Relaxed structures: GaAs0.875Sb0.125/Al0.25Ga0.75As0.625Sb0.375 on GaAs(001)

Each layer is strained to the substrate's lattice, and an alloy is one quasirandom cell.

A superlattice of the two layers (Al7As36Ga41Sb12), relaxed in r2SCAN:
96
Lattice="7.9917 0 0 0 7.9917 0 0 0 35.2519" pbc="T T T"
Ga 3.879 4.01 0.642
Ga 0.12 4.01 0.654
Ga 0.013 7.979 0.769
Ga 3.985 7.976 0.761
Sb 5.99 4.012 2.127
As 2.005 4.007 2.183
As 2.003 7.98 2.194
As 5.991 7.982 2.18
Ga 5.984 1.928 3.648
Ga 2.009 1.995 3.595
Ga 2 5.996 3.623
Ga 5.993 6.07 3.681
As 0.011 1.987 5.011
As 3.986 1.986 5.056
As 0.013 6.005 5.066
As 3.985 6.008 5.072
Ga 0 3.969 6.441
Ga 0.012 0.027 6.456
Ga 3.985 0.004 6.495
Ga 3.998 3.994 6.473
As 1.979 0.022 7.881
As 6.014 0.021 7.882
As 1.982 3.976 7.879
As 6.013 3.974 7.88
Ga 1.919 6.005 9.246
Ga 1.994 1.987 9.328
Ga 5.998 1.998 9.346
Ga 6.087 5.991 9.26
As 0.011 1.986 10.761
As 3.983 1.975 10.763
As 0.017 6.009 10.753
Sb 3.993 5.998 10.767
Ga 0.063 3.996 12.149
Ga 0.002 0.005 12.216
Ga 3.912 3.892 12.24
Ga 3.996 0.083 12.302
As 1.977 0.02 13.673
As 6.014 0.026 13.688
As 1.964 3.975 13.674
Sb 6.01 3.978 13.733
Ga 1.962 1.995 15.115
Ga 1.993 5.997 15.074
Ga 6.019 1.889 15.245
Ga 5.992 6.11 15.195
As 0.038 1.953 16.621
As 3.95 1.96 16.564
As 0.036 6.036 16.559
As 3.952 6.033 16.55
Ga 0.002 4.013 17.935
Ga 3.99 4.002 17.918
Al 3.878 7.986 18.028
Ga 0.108 7.971 18.07
Sb 1.999 4.017 19.556
Sb 5.989 4.012 19.552
As 2.011 7.981 19.585
Sb 5.984 7.975 19.561
Ga 1.996 1.914 21.067
Ga 2 6.091 21.12
Al 5.993 1.997 21.184
Al 5.989 5.995 21.235
As 0.036 1.97 22.534
As 3.959 1.962 22.537
As 0.035 6.028 22.596
As 3.959 6.023 22.606
Ga 0.101 3.971 23.934
Ga 3.9 3.962 23.941
Ga 0.009 0.034 24.037
Al 3.983 0.029 24.035
As 5.989 0.062 25.448
As 1.997 3.947 25.445
As 1.998 0.041 25.458
Sb 6 3.963 25.464
Ga 1.996 5.984 26.774
Ga 5.994 6.116 26.882
Ga 1.992 1.993 26.955
Ga 5.999 1.902 27.06
As 3.961 1.954 28.437
Sb 0.036 6.014 28.439
Sb 3.957 6.025 28.438
As 0.034 1.944 28.452
Ga 4 3.893 29.897
Ga 7.989 3.887 29.902
Ga 0.11 0.074 30.022
Al 3.88 0.104 30.019
Sb 5.997 0.032 31.535
Sb 1.999 3.97 31.524
Sb 5.994 3.957 31.535
As 2.001 0.049 31.551
Ga 1.997 6.1 33.025
Ga 1.995 1.915 33.099
Al 6 1.991 33.227
Al 5.997 5.997 33.152
As 0.044 6.03 34.516
As 3.954 6.03 34.509
As 0.044 1.966 34.572
As 3.955 1.961 34.563
